Relaxed surfaces of OH2 (I41/amd)

Miller indices refer to the conventional cell with roughly a = 4.8 Å, c = 6.9 Å. A slab's termination, or an adsorbate's site, needn't be the most stable one. Unless it was free, the lattice is the bulk crystal's, which may come from another functional.

A (100) slab (40 H and 20 O atoms), relaxed in r2SCAN:
60
Lattice="4.7108 0 0 0 6.8345 0 0 0 23.7969" pbc="T T F"
H 0.121 0.081 6.724
H 2.476 6.752 6.724
H 3.028 2.848 6.873
H 0.673 3.985 6.873
O 0.865 0.639 7.033
O 3.22 6.194 7.033
H 4.41 2.051 7.087
H 2.055 4.782 7.087
O 3.946 2.902 7.183
O 1.59 3.931 7.183
H 0.972 0.33 7.958
H 3.328 6.503 7.958
H 1.393 3.017 8.74
H 3.749 3.816 8.74
O 3.554 0.748 9.523
H 4.335 1.332 9.503
H 2.779 1.351 9.532
O 1.289 2.414 9.506
O 3.645 4.419 9.506
H 0.424 5.482 9.532
H 1.98 5.501 9.503
O 1.199 6.085 9.523
H 1.294 2.992 10.293
H 3.65 3.841 10.293
H 1.227 0.374 11.098
H 3.583 6.459 11.098
O 1.24 0.966 11.875
H 2.857 2.104 11.875
H 4.409 2.091 11.875
O 3.637 2.691 11.875
O 1.281 4.142 11.875
H 0.501 4.729 11.875
H 2.054 4.742 11.875
O 3.596 5.867 11.875
H 1.227 0.374 12.652
H 3.583 6.459 12.652
H 1.294 2.992 13.457
H 3.65 3.841 13.457
O 3.554 0.748 14.227
H 4.335 1.332 14.248
H 2.779 1.351 14.219
O 1.289 2.414 14.245
O 3.645 4.419 14.245
H 0.424 5.482 14.219
H 1.98 5.501 14.248
O 1.199 6.085 14.227
H 1.393 3.017 15.011
H 3.749 3.816 15.011
H 0.972 0.33 15.793
H 3.328 6.503 15.793
O 3.946 2.902 16.567
O 1.59 3.931 16.567
O 0.865 0.639 16.718
H 4.41 2.051 16.664
H 2.055 4.782 16.664
O 3.22 6.194 16.718
H 3.028 2.848 16.877
H 0.673 3.985 16.877
H 0.121 0.081 17.027
H 2.476 6.752 17.027

A (211) slab (48 H and 24 O atoms), relaxed in r2SCAN:
72
Lattice="4.7721 0 0 -2.2032 7.8932 0 0 0 24.4634" pbc="T T F"
O 3.637 2.57 5.405
H -0.445 3.203 5.66
H 2.803 2.893 5.793
H 4.199 1.33 6.255
O 1.222 3.518 6.664
H 1.551 4.433 6.791
O 4.467 0.646 6.94
H 2.214 6.792 6.964
H 0.571 0.893 7.283
O 2.234 5.909 7.392
H 0.982 3.223 7.558
H 3.154 5.794 7.706
H 3.045 0.82 7.922
O 2.172 0.756 8.378
H 0.684 5.651 8.512
H -0.139 6.933 8.694
O -0.208 5.951 8.761
H -0.827 3.113 9.09
H 2.252 1.239 9.225
H 2.427 7.445 9.231
O 0.082 2.904 9.333
H 0.055 1.953 9.562
H -1.43 5.238 9.932
O 4.736 0.072 10.038
O 2.58 4.863 10.412
H 1.741 7.735 10.574
H 2.391 3.103 10.743
O 2.324 2.133 10.885
H -0.553 7.491 11.01
H 0.268 3.992 11.109
H 2.518 5.388 11.229
H 3.114 1.899 11.408
O 0.26 7.294 11.509
H 0.264 6.323 11.624
H 0.721 1.68 11.976
O 0.316 4.424 11.98
O -0.09 1.41 12.446
H -0.495 4.154 12.45
H 2.532 7.405 12.802
O 2.535 6.434 12.916
H 1.885 3.936 13.018
H 2.48 0.446 13.197
H -0.042 1.843 13.316
H -1.424 6.237 13.416
O 2.675 3.702 13.541
H 2.607 2.732 13.683
H 1.054 5.993 13.852
O 2.419 0.971 14.014
O 0.262 5.763 14.387
H 1.657 0.597 14.494
H 0.171 3.881 14.863
O 0.145 2.931 15.093
H 2.746 4.596 15.201
H 0.369 6.282 15.195
H 1.053 2.722 15.336
H -1.838 6.795 15.731
O -1.769 7.776 15.665
H 4.315 0.184 15.914
O 2.826 5.078 16.048
H 1.954 5.015 16.503
H 1.844 0.04 16.719
H 4.016 2.612 16.867
O 0.561 7.819 17.033
H -0.344 4.941 17.142
O 0.531 5.188 17.485
H 0.581 6.935 17.461
H 3.448 1.402 17.634
O 3.776 2.317 17.762
H 0.8 4.505 18.17
H 2.195 2.942 18.633
H 0.671 2.632 18.765
O 1.362 3.265 19.02

A (101) slab (24 H and 12 O atoms), relaxed in r2SCAN:
36
Lattice="4.7108 0 0 -2.3554 4.1503 0 0 0 23.6158" pbc="T T F"
O 3.533 0.411 6.369
H -0.404 0.965 6.57
H 2.759 0.965 6.57
H 1.178 2.867 6.847
O 1.178 1.932 7.16
H -1.178 3.504 7.561
H 1.178 1.995 8.131
O -1.178 3.543 8.522
H -1.178 2.606 8.819
H 2.759 0.37 9.108
H 4.307 0.37 9.108
O 3.533 0.864 9.438
O 1.178 2.069 10.265
H 0.403 2.556 10.606
H 1.953 2.556 10.606
H 1.178 0.271 10.952
O -1.178 3.492 11.255
H 3.533 0.894 11.386
H -1.178 3.537 12.23
O 3.533 0.938 12.36
H 3.533 0.009 12.664
H 0.403 1.875 13.01
H 1.953 1.875 13.01
O 1.178 2.361 13.35
O -1.178 3.567 14.178
H -1.952 4.06 14.508
H -0.404 4.06 14.508
H 3.533 1.825 14.796
O 3.533 0.888 15.093
H 1.178 2.436 15.485
H 3.533 0.927 16.055
O 1.178 2.499 16.455
H 1.178 1.564 16.769
H -1.952 3.466 17.046
H -0.404 3.466 17.046
O -1.178 4.02 17.247

A (110) slab (64 H and 32 O atoms), relaxed in r2SCAN:
96
Lattice="6.6621 0 0 0 6.8345 0 0 0 26.1441" pbc="T T F"
O 2.153 5.729 5.948
H 2.07 4.767 6.057
H 3.012 5.942 6.34
O 6.202 1.573 6.806
H 0.332 2.148 6.825
H 6.526 0.697 7.072
H 2.61 2.896 7.163
O 1.692 3.231 7.171
H 1.274 6 7.293
H 4.891 2.164 7.545
H 4.739 5.187 7.781
O 4.12 5.877 8.044
O 4.201 2.671 8.054
H 1.642 3.567 8.085
O 0.766 6.298 8.1
H 0.36 5.523 8.525
H 3.711 2.034 8.608
H 4.65 6.47 8.613
H 1.913 0.406 9.11
H 6.185 1.167 9.133
H 5.333 3.646 9.13
H 3.038 4.843 9.192
O 5.95 4.268 9.572
O 2.462 1.001 9.669
O 2.489 4.241 9.731
O 5.685 0.693 9.811
H 2.977 0.411 10.248
H 6.491 3.721 10.177
H 5.179 1.366 10.315
H 1.925 4.821 10.279
H 1.388 2.086 10.771
H 3.592 3.08 10.804
H 0.221 6.454 10.844
H 4.661 5.526 10.852
O 4.14 2.479 11.349
O 0.837 2.665 11.338
O 0.789 5.871 11.385
O 4.112 6.085 11.426
H 0.288 2.069 11.882
H 4.7 3.058 11.905
H 1.328 6.47 11.938
H 3.565 5.467 11.951
H 5.247 0.374 12.519
H 3.001 1.34 12.491
H 1.921 3.768 12.467
H 6.356 4.723 12.468
O 2.453 0.751 13.043
O 5.804 4.137 13.023
O 2.454 4.361 13.033
O 5.803 0.975 13.052
H 6.355 0.389 13.606
H 1.919 1.344 13.609
H 3.003 3.772 13.584
H 5.249 4.739 13.556
H 1.328 5.475 14.138
H 3.566 6.48 14.127
H 4.698 2.054 14.169
H 0.288 3.043 14.192
O 0.836 2.447 14.736
O 4.138 2.633 14.724
O 4.114 5.862 14.652
O 0.789 6.073 14.691
H 0.222 5.49 15.232
H 4.661 6.422 15.227
H 3.59 2.033 15.269
H 1.387 3.025 15.303
H 1.922 0.289 15.796
H 5.179 3.744 15.76
H 2.978 4.701 15.829
H 6.489 1.388 15.896
O 2.485 0.869 16.344
O 5.686 4.416 16.266
O 2.462 4.109 16.407
O 5.946 0.841 16.498
H 3.036 0.266 16.882
H 5.33 1.463 16.94
H 6.183 3.941 16.944
H 1.913 4.703 16.966
H 3.709 3.075 17.466
H 4.651 5.474 17.461
H 0.362 6.418 17.552
H 1.643 1.54 17.989
O 4.199 2.437 18.019
O 0.767 5.643 17.978
O 4.121 6.066 18.031
H 4.738 6.757 18.292
H 4.89 2.943 18.528
H 1.276 5.941 18.784
O 1.69 1.876 18.903
H 2.608 2.212 18.913
H 6.525 4.409 19.006
H 0.331 2.957 19.249
O 6.2 3.532 19.268
H 3.017 6.001 19.727
H 2.074 0.34 20.016
O 2.16 6.212 20.125
